Relaxed structures: Fd-3m C(100) on R-3 La4Ti3O12(10-14)

10 cells of C(100) on 1 of La4Ti3O12(10-14), with [01-3] along [1-210]; the film is strained by −1.4% and −4.0% in the plane and +0.6% along its normal. The learned potential PET-MAD placed the film on the substrate, for up to three pairs of terminations. DFT then relaxed up to 6 Å on each side of the interface, with the rest of the substrate held and the rest of the film rigid, and the same atoms of each slab alone.

The interface (C160H20La20O60Ti15), relaxed in r2SCAN+rVV10:
275
Lattice="5.5496 0 0 0 10.8004 0 0 0 50.4" pbc="T T F"
O 0.248 5.388 7.246
O 3.499 6.895 7.525
La 2.281 4.884 7.915
Ti 5.168 6.651 8.399
O 5.436 8.558 8.797
O 1.618 10.687 8.813
La 2.636 8.349 9.132
O 1.369 6.355 9.41
O 1.364 3.321 9.474
Ti 0.116 10.243 9.739
O 3.977 3.528 9.82
O 4.219 6.295 9.941
La 2.8 1.381 10.308
O 5.262 1.197 10.384
O 3.785 9.83 10.613
Ti 0.018 3.215 10.675
O 1.006 9.719 11.217
La 2.8 4.988 11.455
O 2.484 7.594 11.56
O 0.377 4.798 11.667
La 0.034 7.266 11.714
O 1.51 2.439 12.035
O 4.236 2.857 12.418
Ti 2.813 9.216 12.351
O 3.073 0.432 12.859
La 5.547 0.335 12.968
O 4.377 8.87 13.232
O 4.01 6.045 13.28
Ti 2.775 2.246 13.511
O 1.539 9.247 13.743
O 1.173 6.421 13.79
La 0 4.16 14.091
O 2.454 4.064 14.159
O 1.229 1.687 14.573
Ti 2.775 6.063 14.678
O 4.001 2.016 15.019
La 0 7.913 15.305
O 5.183 10.452 15.378
O 3.141 7.691 15.513
La 2.775 10.23 15.587
O 4.324 5.327 15.872
Ti 0 1.28 16.213
O 1.546 5.656 16.319
O 0.32 3.279 16.732
La 2.775 3.184 16.8
O 1.602 0.922 17.101
O 1.236 8.897 17.148
Ti 0 5.097 17.38
O 4.314 1.298 17.612
O 3.948 9.273 17.659
O 5.229 6.916 18.028
La 2.775 7.011 17.96
O 4.004 4.538 18.441
Ti 0 8.914 18.547
O 1.226 4.868 18.888
O 2.409 2.503 19.247
La 2.775 10.764 19.173
O 0.366 10.543 19.382
La 0 2.282 19.455
O 1.549 8.179 19.741
Ti 2.775 4.132 20.082
O 4.321 8.508 20.187
O 3.095 6.13 20.601
La 0 6.035 20.669
O 4.01 0.948 21.017
O 4.377 3.773 20.97
Ti 2.775 7.949 21.249
O 1.534 4.151 21.467
O 1.19 1.31 21.657
La 0.02 9.848 21.778
O 2.5 9.743 21.962
O 1.308 7.294 22.302
Ti 2.802 1.015 22.495
O 4.05 7.694 22.697
La 0.013 2.884 23.13
O 5.167 5.334 23.141
O 3.126 2.649 23.228
La 2.772 5.182 23.233
O 4.581 0.436 23.521
Ti 5.51 6.992 24.026
O 1.847 0.381 24.328
O 0.322 8.999 24.259
La 2.794 8.854 24.44
O 1.579 6.716 24.877
O 1.292 3.938 25.023
Ti 5.512 10.717 24.984
O 4.21 6.936 25.245
O 4.12 3.875 25.58
O 0.043 1.683 25.859
O 4.069 10.226 25.951
La 3.014 1.652 26.184
Ti 0.155 3.466 26.401
La 2.767 5.511 26.568
O 0.08 5.408 27.449
O 1.804 3.397 27.562
C 3.482 1.211 28.654
C 4.276 2.731 28.669
C 2.236 4.166 28.661
C 0.016 5.206 28.707
C 0.253 0.26 28.836
C 1.361 7.822 28.826
C 0.879 1.488 28.91
C 3.596 6.732 28.856
C 4.216 7.976 28.884
C 1.977 9.063 28.869
C 4.454 0.42 29.512
C 2.247 1.409 29.548
C 3.303 3.547 29.512
C 1.119 4.645 29.506
C 4.489 5.754 29.54
C 0.019 7.915 29.536
C 3.305 8.935 29.546
C 5.48 2.442 29.556
C 2.284 6.89 29.572
C 1.121 10.072 29.552
C 0.533 3.553 30.426
C 3.884 4.644 30.416
C 1.691 5.757 30.419
C 3.894 10.073 30.374
C 1.754 0.301 30.485
C 2.723 2.512 30.473
C 5.091 6.797 30.504
C 0.485 9.028 30.478
C 4.965 1.42 30.55
C 2.784 7.907 30.591
C 4.992 4.115 31.331
C 2.788 5.196 31.326
C 0.568 0.867 31.378
C 3.861 1.968 31.387
C 1.643 3.04 31.356
C 0.603 6.272 31.372
C 3.92 7.356 31.397
C 1.651 8.453 31.397
C 4.972 9.537 31.353
C 2.81 10.59 31.362
C 2.218 4.122 32.248
C 3.338 0.876 32.271
C 1.112 1.954 32.267
C 4.436 3.047 32.262
C 0.014 5.19 32.253
C 3.342 6.27 32.26
C 1.119 7.359 32.279
C 4.451 8.448 32.272
C 2.23 9.527 32.271
C 0.002 10.598 32.265
C 4.446 0.339 33.158
C 2.226 1.419 33.158
C 0.006 2.499 33.158
C 3.336 3.579 33.158
C 1.116 4.659 33.158
C 4.446 5.739 33.158
C 2.226 6.819 33.158
C 0.006 7.899 33.158
C 3.336 8.979 33.158
C 1.116 10.059 33.158
C 1.672 0.339 34.054
C 5.001 1.419 34.054
C 2.782 2.499 34.054
C 0.562 3.579 34.054
C 3.891 4.659 34.054
C 1.672 5.739 34.054
C 5.001 6.819 34.054
C 2.782 7.899 34.054
C 0.562 8.979 34.054
C 3.891 10.059 34.054
C 0.561 0.879 34.948
C 3.891 1.959 34.948
C 1.671 3.039 34.948
C 5.001 4.119 34.948
C 2.781 5.199 34.948
C 0.561 6.279 34.948
C 3.891 7.359 34.948
C 1.671 8.439 34.948
C 5.001 9.519 34.948
C 2.781 10.599 34.948
C 3.337 0.879 35.845
C 1.117 1.959 35.845
C 4.446 3.039 35.845
C 2.227 4.119 35.845
C 0.007 5.199 35.845
C 3.337 6.279 35.845
C 1.117 7.359 35.845
C 4.446 8.439 35.845
C 2.227 9.519 35.845
C 0.007 10.599 35.845
C 4.446 0.339 36.739
C 2.226 1.419 36.739
C 0.006 2.499 36.739
C 3.336 3.579 36.739
C 1.116 4.659 36.739
C 4.446 5.739 36.739
C 2.226 6.819 36.739
C 0.006 7.899 36.739
C 3.336 8.979 36.739
C 1.116 10.059 36.739
C 1.672 0.339 37.636
C 5.001 1.419 37.636
C 2.782 2.499 37.636
C 0.562 3.579 37.636
C 3.891 4.659 37.636
C 1.672 5.739 37.636
C 5.001 6.819 37.636
C 2.782 7.899 37.636
C 0.562 8.979 37.636
C 3.891 10.059 37.636
C 0.562 0.878 38.526
C 3.892 1.958 38.526
C 1.672 3.038 38.526
C 5.002 4.118 38.526
C 2.782 5.198 38.526
C 0.562 6.278 38.526
C 3.892 7.358 38.526
C 1.672 8.438 38.526
C 5.002 9.518 38.526
C 2.782 10.598 38.526
C 3.337 0.878 39.422
C 1.117 1.958 39.422
C 4.447 3.038 39.422
C 2.227 4.118 39.422
C 0.007 5.198 39.422
C 3.337 6.278 39.422
C 1.117 7.358 39.422
C 4.447 8.438 39.422
C 2.227 9.518 39.422
C 0.007 10.598 39.422
C 4.447 0.337 40.309
C 2.227 1.417 40.309
C 0.007 2.497 40.309
C 3.337 3.577 40.309
C 1.117 4.657 40.309
C 4.447 5.737 40.309
C 2.227 6.817 40.309
C 0.007 7.897 40.309
C 3.337 8.977 40.309
C 1.117 10.057 40.309
C 1.669 0.337 41.214
C 4.999 1.417 41.214
C 2.78 2.497 41.214
C 0.56 3.577 41.214
C 3.889 4.657 41.214
C 1.669 5.737 41.214
C 4.999 6.817 41.214
C 2.78 7.897 41.214
C 0.56 8.977 41.214
C 3.889 10.057 41.214
C 0.625 1.002 42.054
C 3.955 2.082 42.054
C 1.735 3.162 42.054
C 5.065 4.242 42.054
C 2.845 5.322 42.054
C 0.625 6.402 42.054
C 3.955 7.482 42.054
C 1.735 8.562 42.054
C 5.065 9.642 42.054
C 2.845 10.722 42.054
H 3.255 0.851 42.282
H 1.035 1.931 42.282
H 4.365 3.011 42.282
H 2.145 4.091 42.282
H 5.475 5.171 42.282
H 3.255 6.251 42.282
H 1.035 7.331 42.282
H 4.365 8.412 42.282
H 2.145 9.492 42.282
H 5.475 10.572 42.282
H 0.509 0.684 43.094
H 3.838 1.764 43.094
H 1.619 2.844 43.094
H 4.948 3.924 43.094
H 2.728 5.004 43.094
H 0.509 6.084 43.094
H 3.838 7.164 43.094
H 1.619 8.244 43.094
H 4.948 9.324 43.094
H 2.728 10.404 43.094

The strained slab of Fd-3m C(100) alone (C160H20), relaxed in r2SCAN+rVV10:
180
Lattice="5.5496 0 0 0 10.8004 0 0 0 28" pbc="T T F"
C 4.471 3.089 6.754
C 4.473 8.492 6.758
C 0.218 0.237 6.965
C 3.09 0.399 6.955
C 0.832 1.467 6.969
C 2.475 4.567 6.974
C 0.22 5.638 6.963
C 3.091 5.799 6.957
C 0.833 6.87 6.968
C 2.474 9.969 6.972
C 5.473 2.462 7.616
C 3.376 3.558 7.604
C 5.472 7.861 7.62
C 3.376 8.961 7.604
C 4.429 0.323 7.659
C 2.161 1.335 7.656
C 1.148 4.7 7.662
C 4.431 5.718 7.659
C 2.163 6.737 7.658
C 1.148 10.101 7.66
C 2.743 2.473 8.498
C 0.566 3.559 8.499
C 2.745 7.875 8.498
C 0.566 8.962 8.5
C 4.902 1.426 8.61
C 3.958 4.611 8.604
C 4.901 6.822 8.61
C 3.96 10.015 8.604
C 1.654 0.318 8.692
C 1.653 5.721 8.694
C 1.654 3.017 9.421
C 1.655 8.418 9.418
C 0.517 0.863 9.504
C 3.834 1.949 9.472
C 5.021 4.079 9.469
C 2.79 5.169 9.5
C 0.517 6.266 9.507
C 3.837 7.35 9.471
C 5.02 9.48 9.469
C 2.79 10.568 9.501
C 3.317 0.858 10.383
C 1.093 1.946 10.364
C 4.427 3.014 10.368
C 2.216 4.088 10.364
C 5.539 5.172 10.382
C 3.317 6.26 10.382
C 1.096 7.35 10.364
C 4.428 8.416 10.368
C 2.215 9.487 10.364
C 5.539 10.572 10.383
C 4.428 0.316 11.265
C 2.209 1.395 11.265
C 5.538 2.476 11.265
C 3.319 3.556 11.265
C 1.099 4.636 11.265
C 4.428 5.716 11.265
C 2.209 6.796 11.265
C 5.538 7.876 11.265
C 3.319 8.956 11.265
C 1.099 10.036 11.265
C 1.654 0.316 12.162
C 4.984 1.395 12.162
C 2.764 2.476 12.162
C 0.544 3.556 12.162
C 3.874 4.636 12.162
C 1.654 5.716 12.162
C 4.984 6.796 12.162
C 2.764 7.876 12.162
C 0.544 8.956 12.162
C 3.874 10.036 12.162
C 0.544 0.855 13.056
C 3.874 1.936 13.056
C 1.654 3.016 13.056
C 4.983 4.096 13.056
C 2.764 5.176 13.056
C 0.544 6.256 13.056
C 3.874 7.336 13.056
C 1.654 8.416 13.056
C 4.983 9.496 13.056
C 2.764 10.576 13.056
C 3.319 0.855 13.953
C 1.099 1.935 13.953
C 4.429 3.016 13.953
C 2.209 4.096 13.953
C 5.539 5.176 13.953
C 3.319 6.256 13.953
C 1.099 7.336 13.953
C 4.429 8.416 13.953
C 2.209 9.496 13.953
C 5.539 10.576 13.953
C 4.428 0.316 14.847
C 2.209 1.395 14.847
C 5.538 2.476 14.847
C 3.319 3.556 14.847
C 1.099 4.636 14.847
C 4.428 5.716 14.847
C 2.209 6.796 14.847
C 5.538 7.876 14.847
C 3.319 8.956 14.847
C 1.099 10.036 14.847
C 1.654 0.316 15.744
C 4.984 1.395 15.744
C 2.764 2.476 15.744
C 0.544 3.556 15.744
C 3.874 4.636 15.744
C 1.654 5.716 15.744
C 4.984 6.796 15.744
C 2.764 7.876 15.744
C 0.544 8.956 15.744
C 3.874 10.036 15.744
C 0.544 0.855 16.634
C 3.874 1.935 16.634
C 1.654 3.015 16.634
C 4.984 4.095 16.634
C 2.764 5.175 16.634
C 0.544 6.255 16.634
C 3.874 7.335 16.634
C 1.654 8.415 16.634
C 4.984 9.495 16.634
C 2.764 10.575 16.634
C 3.32 0.855 17.529
C 1.1 1.935 17.529
C 4.429 3.015 17.529
C 2.21 4.095 17.529
C 5.539 5.175 17.529
C 3.32 6.255 17.529
C 1.1 7.335 17.529
C 4.429 8.415 17.529
C 2.21 9.495 17.529
C 5.539 10.575 17.529
C 4.429 0.313 18.417
C 2.209 1.393 18.417
C 5.539 2.474 18.417
C 3.319 3.554 18.417
C 1.099 4.634 18.417
C 4.429 5.714 18.417
C 2.209 6.794 18.417
C 5.539 7.874 18.417
C 3.319 8.954 18.417
C 1.099 10.034 18.417
C 1.652 0.314 19.322
C 4.982 1.394 19.322
C 2.762 2.474 19.322
C 0.542 3.554 19.322
C 3.872 4.634 19.322
C 1.652 5.714 19.322
C 4.982 6.794 19.322
C 2.762 7.874 19.322
C 0.542 8.954 19.322
C 3.872 10.034 19.322
C 0.607 0.979 20.162
C 3.937 2.059 20.162
C 1.717 3.139 20.162
C 5.047 4.219 20.162
C 2.827 5.299 20.162
C 0.607 6.379 20.162
C 3.937 7.459 20.162
C 1.717 8.539 20.162
C 5.047 9.619 20.162
C 2.827 10.699 20.162
H 3.237 0.828 20.389
H 1.017 1.908 20.389
H 4.347 2.988 20.389
H 2.127 4.068 20.389
H 5.457 5.148 20.389
H 3.237 6.228 20.389
H 1.017 7.308 20.389
H 4.347 8.388 20.389
H 2.127 9.468 20.389
H 5.457 10.548 20.389
H 0.491 0.661 21.202
H 3.821 1.741 21.202
H 1.601 2.821 21.202
H 4.931 3.901 21.202
H 2.711 4.981 21.202
H 0.491 6.061 21.202
H 3.821 7.141 21.202
H 1.601 8.221 21.202
H 4.931 9.301 21.202
H 2.711 10.381 21.202

The interface (C160H20La20O60Ti15), relaxed in r2SCAN+rVV10:
275
Lattice="5.5496 0 0 0 10.8004 0 0 0 50.4" pbc="T T F"
O 5.124 5.248 7.282
La 5.199 3.057 7.777
O 4.414 0.734 8.31
O 5.278 8.518 8.428
Ti 5.392 6.598 8.468
O 1.58 10.659 8.603
La 2.609 8.466 9.134
O 1.194 3.181 9.308
O 1.391 6.423 9.338
Ti 5.471 10.429 9.308
O 4.096 3.354 9.725
O 4.173 6.457 9.774
La 2.748 1.23 10.16
O 3.855 9.797 10.543
O 0.038 1.12 10.609
Ti 0.077 3.112 10.884
O 1.105 9.56 10.991
La 2.774 5.04 11.117
O 0.352 4.849 11.516
O 2.547 7.534 11.502
La 0.008 7.34 11.704
O 1.744 2.701 11.891
Ti 2.744 9.196 12.232
O 4.412 2.777 12.394
O 2.99 0.451 12.692
La 5.545 0.202 12.829
O 4.01 6.045 13.2
O 4.377 8.87 13.153
Ti 2.775 2.246 13.432
O 1.173 6.421 13.711
O 1.539 9.247 13.664
La 0 4.16 14.012
O 2.454 4.064 14.08
O 1.229 1.687 14.493
Ti 2.775 6.063 14.599
O 4.001 2.016 14.94
La 0 7.913 15.226
O 5.183 10.452 15.299
O 3.141 7.691 15.434
La 2.775 10.23 15.507
O 4.324 5.327 15.793
Ti 0 1.28 16.134
O 1.546 5.656 16.24
La 2.775 3.184 16.721
O 0.32 3.279 16.653
O 1.602 0.922 17.022
O 1.236 8.897 17.069
Ti 0 5.097 17.301
O 4.314 1.298 17.532
O 3.948 9.273 17.58
O 5.229 6.916 17.948
La 2.775 7.011 17.88
O 4.004 4.538 18.362
Ti 0 8.914 18.468
O 1.226 4.868 18.809
La 2.775 10.764 19.094
O 2.409 2.503 19.168
O 0.366 10.543 19.303
La 0 2.282 19.376
O 1.549 8.179 19.662
Ti 2.775 4.132 20.003
O 4.321 8.508 20.108
O 3.095 6.13 20.522
La 0 6.035 20.59
O 4.01 0.948 20.938
O 4.377 3.773 20.89
Ti 2.775 7.949 21.17
O 1.202 1.355 21.372
O 1.556 4.18 21.436
La 5.51 9.926 21.755
O 2.418 9.775 21.866
Ti 2.753 1.024 22.338
O 1.315 7.276 22.287
O 4.084 7.758 22.561
La 0.048 2.869 22.899
O 5.136 5.286 23.154
O 3.137 2.641 23.262
O 4.054 0.244 23.704
Ti 5.505 7.006 23.703
La 2.76 5.137 23.848
O 1.304 0.792 23.864
O 0.3 9.035 24.092
La 2.758 8.938 24.359
O 1.351 6.792 24.968
O 4.142 7.003 25.044
O 1.22 3.626 25.145
Ti 0.02 10.65 25.137
La 2.749 1.642 25.551
O 3.951 3.945 25.701
O 5.217 1.654 26.001
O 4.261 9.768 26.107
O 1.489 10.242 26.128
Ti 5.448 3.439 26.407
La 5.529 7.832 26.658
O 0.633 5.254 27.539
C 4.178 6.747 28.673
C 2.121 2.786 28.812
C 5.023 3 28.752
C 0.75 5.504 28.751
C 4.36 1.687 28.88
C 2.766 4.064 28.892
C 2.156 8.176 28.875
C 5.457 9.269 28.909
C 2.779 9.425 28.908
C 0.544 10.518 28.898
C 5.213 6.149 29.534
C 3.091 7.21 29.541
C 5.229 0.72 29.588
C 3.046 1.852 29.556
C 0.792 2.874 29.565
C 4.077 3.892 29.576
C 1.871 5.018 29.575
C 0.854 8.359 29.637
C 4.126 9.377 29.599
C 1.867 10.384 29.585
C 2.455 0.726 30.414
C 4.661 5.018 30.448
C 2.467 6.125 30.447
C 0.317 1.77 30.498
C 1.268 3.97 30.533
C 0.273 7.222 30.471
C 3.654 8.265 30.543
C 4.597 10.487 30.527
C 3.573 2.874 30.594
C 1.36 9.372 30.637
C 3.539 0.202 31.398
C 1.371 1.253 31.387
C 4.703 2.334 31.416
C 2.436 3.419 31.422
C 0.208 4.51 31.403
C 3.568 5.578 31.357
C 1.367 6.663 31.367
C 4.722 7.738 31.412
C 2.494 8.82 31.442
C 0.221 9.919 31.444
C 0.8 0.191 32.312
C 4.124 1.264 32.305
C 1.905 2.334 32.308
C 5.235 3.422 32.31
C 3.009 4.508 32.294
C 0.791 5.591 32.29
C 4.135 6.655 32.289
C 1.918 7.736 32.305
C 5.24 8.825 32.322
C 3.021 9.914 32.317
C 5.238 0.724 33.199
C 3.018 1.804 33.199
C 0.798 2.884 33.199
C 4.128 3.964 33.199
C 1.908 5.044 33.199
C 5.238 6.124 33.199
C 3.018 7.204 33.199
C 0.798 8.284 33.199
C 4.128 9.364 33.199
C 1.908 10.444 33.199
C 2.463 0.724 34.095
C 0.243 1.804 34.095
C 3.573 2.884 34.095
C 1.353 3.964 34.095
C 4.683 5.044 34.095
C 2.463 6.124 34.095
C 0.243 7.204 34.095
C 3.573 8.284 34.095
C 1.353 9.364 34.095
C 4.683 10.444 34.095
C 3.573 0.184 34.99
C 1.353 1.264 34.99
C 4.683 2.344 34.99
C 2.463 3.424 34.99
C 0.243 4.504 34.99
C 3.573 5.584 34.99
C 1.353 6.664 34.99
C 4.683 7.744 34.99
C 2.463 8.824 34.99
C 0.243 9.904 34.99
C 0.798 0.184 35.886
C 4.128 1.264 35.886
C 1.908 2.344 35.886
C 5.238 3.424 35.886
C 3.018 4.504 35.886
C 0.798 5.584 35.886
C 4.128 6.664 35.886
C 1.908 7.744 35.886
C 5.238 8.824 35.886
C 3.018 9.904 35.886
C 5.238 0.724 36.781
C 3.018 1.804 36.781
C 0.798 2.884 36.781
C 4.128 3.964 36.781
C 1.908 5.044 36.781
C 5.238 6.124 36.781
C 3.018 7.204 36.781
C 0.798 8.284 36.781
C 4.128 9.364 36.781
C 1.908 10.444 36.781
C 2.463 0.724 37.677
C 0.243 1.804 37.677
C 3.573 2.884 37.677
C 1.353 3.964 37.677
C 4.683 5.044 37.677
C 2.463 6.124 37.677
C 0.243 7.204 37.677
C 3.573 8.284 37.677
C 1.353 9.364 37.677
C 4.683 10.444 37.677
C 3.574 0.183 38.567
C 1.354 1.263 38.567
C 4.683 2.343 38.567
C 2.464 3.423 38.567
C 0.244 4.503 38.567
C 3.574 5.583 38.567
C 1.354 6.664 38.567
C 4.683 7.744 38.567
C 2.464 8.824 38.567
C 0.244 9.904 38.567
C 0.799 0.183 39.463
C 4.129 1.263 39.463
C 1.909 2.343 39.463
C 5.239 3.423 39.463
C 3.019 4.503 39.463
C 0.799 5.583 39.463
C 4.129 6.663 39.463
C 1.909 7.744 39.463
C 5.239 8.824 39.463
C 3.019 9.904 39.463
C 5.238 0.722 40.35
C 3.018 1.802 40.35
C 0.798 2.882 40.35
C 4.128 3.962 40.35
C 1.908 5.042 40.35
C 5.238 6.122 40.35
C 3.018 7.202 40.35
C 0.798 8.282 40.35
C 4.128 9.362 40.35
C 1.908 10.442 40.35
C 2.461 0.722 41.256
C 0.241 1.802 41.256
C 3.571 2.882 41.256
C 1.351 3.962 41.256
C 4.681 5.042 41.256
C 2.461 6.122 41.256
C 0.241 7.202 41.256
C 3.571 8.282 41.256
C 1.351 9.363 41.256
C 4.681 10.443 41.256
C 3.637 0.307 42.095
C 1.417 1.387 42.095
C 4.746 2.467 42.095
C 2.527 3.547 42.095
C 0.307 4.627 42.095
C 3.637 5.707 42.095
C 1.417 6.787 42.095
C 4.746 7.867 42.095
C 2.527 8.947 42.095
C 0.307 10.027 42.095
H 0.717 0.156 42.323
H 4.046 1.236 42.323
H 1.827 2.316 42.323
H 5.156 3.396 42.323
H 2.936 4.476 42.323
H 0.717 5.556 42.323
H 4.046 6.636 42.323
H 1.827 7.717 42.323
H 5.156 8.797 42.323
H 2.936 9.877 42.323
H 1.3 1.069 43.135
H 4.63 2.149 43.135
H 2.41 3.229 43.135
H 0.19 4.309 43.135
H 3.52 5.389 43.135
H 1.3 6.469 43.135
H 4.63 7.55 43.135
H 2.41 8.63 43.135
H 0.19 9.71 43.135
H 3.52 10.79 43.135
